Relaxed structures: P2/c ScTaO4(010) on R-3m Bi2Se3(0001)

3 cells of ScTaO4(010) on 5 of Bi2Se3(0001), with [10-1] along [10-10]; the film is strained by +3.8% and −2.5% in the plane and −1.3% along its normal. The learned potential PET-MAD placed the film on the substrate, for up to three pairs of terminations. DFT then relaxed up to 6 Å on each side of the interface, with the rest of the substrate held and the rest of the film rigid, and the same atoms of each slab alone.

The strained slab of P2/c ScTaO4(010) alone (96 O, 24 Sc and 24 Ta atoms), relaxed in r2SCAN+rVV10:
144
Lattice="0 7.1838 0 -10.3689 -3.5919 0 0 0 34.56" pbc="T T F"
O -9.945 -2.866 6.71
O -10.352 0.424 6.706
O -3.44 0.424 6.706
O -6.489 0.726 6.71
O -6.896 4.016 6.706
O -3.032 4.318 6.71
Sc -8.422 0.572 7.384
Sc -1.51 0.572 7.384
Sc -4.966 4.164 7.383
Ta -4.964 0.574 7.766
Ta -8.42 4.166 7.766
Ta -1.507 4.166 7.766
O -5.237 -1.299 8.334
O -8.141 -1.146 8.337
O -8.693 2.293 8.334
O -1.78 2.293 8.334
O -4.685 2.446 8.337
O -1.229 6.038 8.337
O -3.519 0.486 9.449
O -6.975 4.078 9.449
O -0.063 4.078 9.449
O -9.851 -2.935 9.453
O -6.395 0.656 9.453
O -2.938 4.248 9.453
Ta -6.684 -1.226 9.948
Ta -10.141 2.367 9.948
Ta -3.228 2.367 9.948
Sc -10.14 -1.224 10.615
Sc -6.684 2.368 10.615
Sc -3.227 5.96 10.615
O -5.225 -1.601 11.079
O -8.143 -0.85 11.081
O -8.681 1.991 11.079
O -1.769 1.991 11.079
O -4.686 2.742 11.081
O -1.23 6.334 11.081
O -9.865 -2.634 12.293
O -3.501 0.183 12.295
O -6.408 0.958 12.293
O -6.957 3.775 12.295
O -0.045 3.775 12.295
O -2.952 4.55 12.293
Sc -8.412 0.571 12.724
Sc -1.499 0.571 12.724
Sc -4.956 4.163 12.724
Ta -4.956 0.573 13.444
Ta -8.412 4.165 13.444
Ta -1.5 4.165 13.444
O -5.286 -1.322 13.904
O -8.079 -1.125 13.904
O -8.742 2.27 13.904
O -1.83 2.27 13.904
O -4.623 2.467 13.904
O -1.167 6.059 13.904
O -9.807 -2.922 15.056
O -3.56 0.474 15.057
O -6.35 0.67 15.056
O -7.016 4.066 15.057
O -0.104 4.065 15.057
O -2.894 4.262 15.056
Ta -6.684 -1.223 15.515
Ta -10.141 2.369 15.515
Ta -3.228 2.369 15.515
Sc -10.142 -1.224 16.235
Sc -6.686 2.368 16.235
Sc -3.23 5.96 16.235
O -5.229 -1.616 16.663
O -8.139 -0.835 16.663
O -8.685 1.976 16.663
O -1.773 1.976 16.663
O -4.683 2.757 16.663
O -1.226 6.349 16.663
O -9.865 -2.634 17.897
O -3.501 0.183 17.899
O -6.408 0.958 17.897
O -6.957 3.775 17.899
O -0.045 3.775 17.899
O -2.952 4.55 17.897
Sc -8.412 0.571 18.328
Sc -1.499 0.571 18.328
Sc -4.956 4.163 18.328
Ta -4.956 0.573 19.048
Ta -8.412 4.165 19.048
Ta -1.5 4.165 19.048
O -5.286 -1.322 19.508
O -8.079 -1.125 19.508
O -8.742 2.27 19.508
O -1.83 2.27 19.508
O -4.623 2.467 19.508
O -1.167 6.059 19.508
O -9.807 -2.922 20.66
O -3.56 0.474 20.661
O -6.35 0.67 20.66
O -7.016 4.066 20.661
O -0.104 4.065 20.661
O -2.894 4.262 20.66
Ta -6.684 -1.223 21.119
Ta -10.141 2.369 21.119
Ta -3.228 2.369 21.119
Sc -10.142 -1.224 21.839
Sc -6.686 2.368 21.839
Sc -3.23 5.96 21.839
O -5.229 -1.616 22.267
O -8.139 -0.835 22.267
O -8.685 1.976 22.267
O -1.773 1.976 22.267
O -4.683 2.757 22.267
O -1.226 6.349 22.267
O -9.87 -2.648 23.472
O -3.497 0.196 23.476
O -6.414 0.944 23.472
O -6.954 3.788 23.476
O -0.041 3.788 23.476
O -2.958 4.536 23.472
Sc -8.411 0.57 23.947
Sc -1.498 0.57 23.947
Sc -4.955 4.162 23.947
Ta -4.957 0.57 24.605
Ta -8.414 4.162 24.605
Ta -1.501 4.162 24.605
O -5.243 -1.308 25.113
O -8.134 -1.142 25.111
O -8.699 2.284 25.113
O -1.787 2.284 25.113
O -4.678 2.45 25.111
O -1.222 6.042 25.111
O -9.883 -2.95 26.213
O -3.505 0.5 26.221
O -6.426 0.642 26.213
O -6.961 4.092 26.221
O -0.048 4.092 26.221
O -2.97 4.234 26.213
Ta -6.695 -1.223 26.795
Ta -10.151 2.369 26.795
Ta -3.238 2.369 26.795
Sc -10.153 -1.228 27.158
Sc -6.696 2.364 27.158
Sc -3.24 5.956 27.158
O -5.165 -1.365 27.853
O -8.224 -1.079 27.851
O -8.621 2.227 27.853
O -1.709 2.227 27.853
O -4.768 2.513 27.851
O -1.312 6.104 27.851
